Relaxed structures: SrPt2Sb2

Superlattices of SrPt2Sb2 and CaPt2Sb2 were built with (001) interfaces. Each has n planes of Sr and then n of Ca, and n was varied. Each stands free: its atoms and lattice relaxed, so the two kinds of layer share one in-plane lattice. The two pure crystals are given unstrained, in the same structure.

SrPt2Sb2 (P4/nmm), unstable to distortion according to a learned potential, relaxed in PBEsol (VASP):
{"group": "P4/nmm", "origin": 2, "cell": {"a": 4.675, "c": 10.491}, "sites": [["Pt", "2a", 0.25, 0.75, 0], ["Pt", "2c", 0.25, 0.25, 0.3749], ["Sb", "2b", 0.25, 0.75, 0.5], ["Sb", "2c", 0.25, 0.25, 0.126], ["Sr", "2c", 0.25, 0.25, 0.7601]]}

SrCaPt4Sb4 (P4mm), 1 + 1 superlattice, unstable to distortion according to a learned potential, relaxed in PBEsol (VASP):
{"group": "P4mm", "cell": {"a": 4.639, "c": 10.524}, "sites": [["Ca", "1b", 0.5, 0.5, 0.2307], ["Pt", "1a", 0, 0, 0.3734], ["Pt", "1b", 0.5, 0.5, 0.6276], ["Pt", "2c", 0, 0.5, 0.0038], ["Sb", "1a", 0, 0, 0.1289], ["Sb", "1b", 0.5, 0.5, 0.875], ["Sb", "2c", 0, 0.5, 0.4982], ["Sr", "1a", 0, 0, 0.7605]]}

SrCaPt4Sb4 (P4/nmm), 2 + 2 superlattice, unstable to distortion according to a learned potential, relaxed in PBEsol (VASP):
{"group": "P4/nmm", "origin": 2, "cell": {"a": 4.629, "c": 21.14}, "sites": [["Ca", "2c", 0.25, 0.25, 0.1342], ["Pt", "2c", 0.25, 0.25, 0.4357], ["Pt", "2c", 0.25, 0.25, 0.9364], ["Pt", "4f", 0.25, 0.75, 0.2478], ["Sb", "2a", 0.25, 0.75, 0], ["Sb", "2b", 0.25, 0.75, 0.5], ["Sb", "2c", 0.25, 0.25, 0.3123], ["Sb", "2c", 0.25, 0.25, 0.8148], ["Sr", "2c", 0.25, 0.25, 0.6309]]}

CaPt2Sb2 (P4/nmm), unstable to distortion according to a learned potential, relaxed in PBEsol (VASP):
{"group": "P4/nmm", "origin": 2, "cell": {"a": 4.592, "c": 10.596}, "sites": [["Ca", "2c", 0.25, 0.25, 0.77], ["Pt", "2a", 0.25, 0.75, 0], ["Pt", "2c", 0.25, 0.25, 0.3705], ["Sb", "2b", 0.25, 0.75, 0.5], ["Sb", "2c", 0.25, 0.25, 0.1283]]}
